Relaxed surfaces of Li4OCl2 (I4/mmm)

Miller indices refer to the conventional cell with roughly a = 3.8 Å, c = 12.8 Å. A slab's termination, or an adsorbate's site, needn't be the most stable one. Unless it was free, the lattice is the bulk crystal's, which may come from another functional.

A (001) slab (4 Cl, 8 Li and 2 O atoms), relaxed in r2SCAN:
14
Lattice="3.806 0 0 0 3.806 0 0 0 24.3423" pbc="T T F"
Cl 0 0 6.946
Li 1.903 1.903 7.118
Li 1.903 0 8.97
Li 0 1.903 8.97
O 1.903 1.903 8.978
Cl 0 0 10.931
Li 1.903 1.903 10.873
Cl 1.903 1.903 13.412
Li 0 0 13.469
O 0 0 15.364
Li 1.903 0 15.373
Li 0 1.903 15.373
Li 0 0 17.224
Cl 1.903 1.903 17.396
